Relaxed structures: In0.875Ga0.125As/Al0.625Ga0.375As0.6875Sb0.3125 on In0.375Al0.625As(001)

Each layer is strained to the substrate's lattice, and an alloy is one quasirandom cell.

Bulk Al0.625Ga0.375As0.6875Sb0.3125, strained in its (001) plane (10 Al, 11 As, 6 Ga and 5 Sb atoms), relaxed in r2SCAN+rVV10:
32
Lattice="8.235 0 0 0 8.235 0 0 0 11.5969" pbc="T T T"
Ga 8.216 0.001 0.753
Al 4.133 0.111 0.816
Ga 4.118 4.021 0.82
Ga 8.233 4.116 0.777
As 2.057 0.03 2.178
As 6.178 0.032 2.183
As 2.061 4.088 2.175
As 6.173 4.089 2.178
Al 2.155 6.158 3.513
Al 6.086 6.174 3.493
Al 2.049 2.078 3.609
Al 6.186 2.064 3.592
As 4.132 2.076 4.986
As 8.22 2.091 4.977
As 4.135 6.152 4.986
Sb 8.224 6.152 5.001
Al 4.124 8.23 6.345
Al 0 0.125 6.411
Al 4.214 4.112 6.434
Ga 8.148 4.013 6.509
Sb 2.068 0.04 7.984
Sb 6.172 0.026 7.983
Sb 2.06 4.079 7.977
As 6.171 4.07 7.972
Ga 6.263 6.075 9.418
Al 6.169 2.151 9.536
Ga 1.952 6.171 9.502
Al 2.07 2.066 9.64
Sb 4.129 6.161 10.938
As 8.208 6.156 10.949
As 4.144 2.073 10.957
As 8.214 2.076 10.961

A superlattice of the two layers (15 Al, 42 As, 12 Ga, 21 In and 6 Sb atoms), relaxed in r2SCAN:
96
Lattice="8.235 0 0 0 8.235 0 0 0 36.1561" pbc="T T T"
In 4.109 0.012 0.649
Ga 4.11 4.103 0.643
In 0.007 0.083 0.761
In 0.01 4.039 0.757
As 2.186 4.088 2.202
As 6.051 4.098 2.174
As 2.09 0.033 2.302
As 6.144 0.023 2.277
In 2.08 6.154 3.816
In 6.153 6.153 3.802
In 2.106 2.085 3.903
In 6.131 2.086 3.852
As 8.21 2.071 5.44
As 4.123 6.174 5.429
As 8.227 6.165 5.39
As 4.145 2.063 5.522
In 8.205 4.14 7.032
In 8.204 8.213 7.035
In 4.145 4.153 7.062
In 4.142 8.201 7.061
As 2.059 0 8.612
As 2.051 4.121 8.589
As 6.181 4.22 8.693
As 6.167 8.133 8.715
In 2.083 2.076 10.192
In 6.158 2.073 10.191
In 2.077 6.163 10.191
Ga 6.16 6.159 10.199
As 8.139 6.175 11.641
As 0.003 2.055 11.742
As 4.212 6.088 11.733
As 4.122 2.153 11.83
Ga 4.143 4.142 13.273
In 8.216 4.146 13.279
In 4.14 8.213 13.287
In 8.213 8.202 13.281
As 2.157 4.154 14.742
As 6.082 4.131 14.794
As 2.055 8.209 14.847
As 6.181 8.224 14.896
In 2.065 2.091 16.366
In 6.172 2.086 16.424
In 2.084 6.151 16.436
In 6.153 6.151 16.459
As 0.019 2.078 18.018
As 4.1 2.052 18.004
As 0.009 6.157 18.04
As 4.109 6.171 18.08
Ga 0.012 0.002 19.404
Al 4.103 0.024 19.397
Ga 0.006 4.113 19.425
Ga 4.113 4.079 19.391
As 2.076 0.018 20.828
As 6.158 0.022 20.774
As 2.082 4.096 20.801
As 6.155 4.096 20.785
Al 6.086 6.176 22.116
Al 2.072 2.079 22.233
Al 6.164 2.059 22.194
Al 2.158 6.153 22.161
As 4.138 2.075 23.63
As 8.215 2.092 23.577
As 4.144 6.15 23.627
Sb 8.219 6.151 23.635
Al 8.234 0.135 25.033
Al 4.128 8.228 24.988
Ga 8.145 4.004 25.136
Al 4.217 4.111 25.079
Sb 2.063 0.044 26.621
Sb 6.179 0.027 26.622
Sb 2.055 4.076 26.619
As 6.177 4.066 26.614
Ga 6.27 6.074 28.062
Ga 1.946 6.173 28.148
Al 6.173 2.149 28.183
Al 2.067 2.063 28.292
As 4.147 2.078 29.604
As 8.211 2.072 29.624
Sb 4.132 6.16 29.582
As 8.206 6.16 29.61
Ga 8.203 0.001 31.033
Ga 8.231 4.117 31.038
Al 4.142 0.114 31.057
Ga 4.119 4.023 31.075
As 2.079 0.034 32.422
As 2.061 4.088 32.435
As 6.172 4.09 32.447
As 6.151 0.034 32.476
Al 2.177 6.17 33.761
Al 6.058 6.161 33.788
Al 2.054 2.07 33.868
Al 6.178 2.08 33.891
As 0.006 2.059 35.225
Sb 0.009 6.18 35.209
As 4.109 2.15 35.27
As 4.108 6.087 35.286
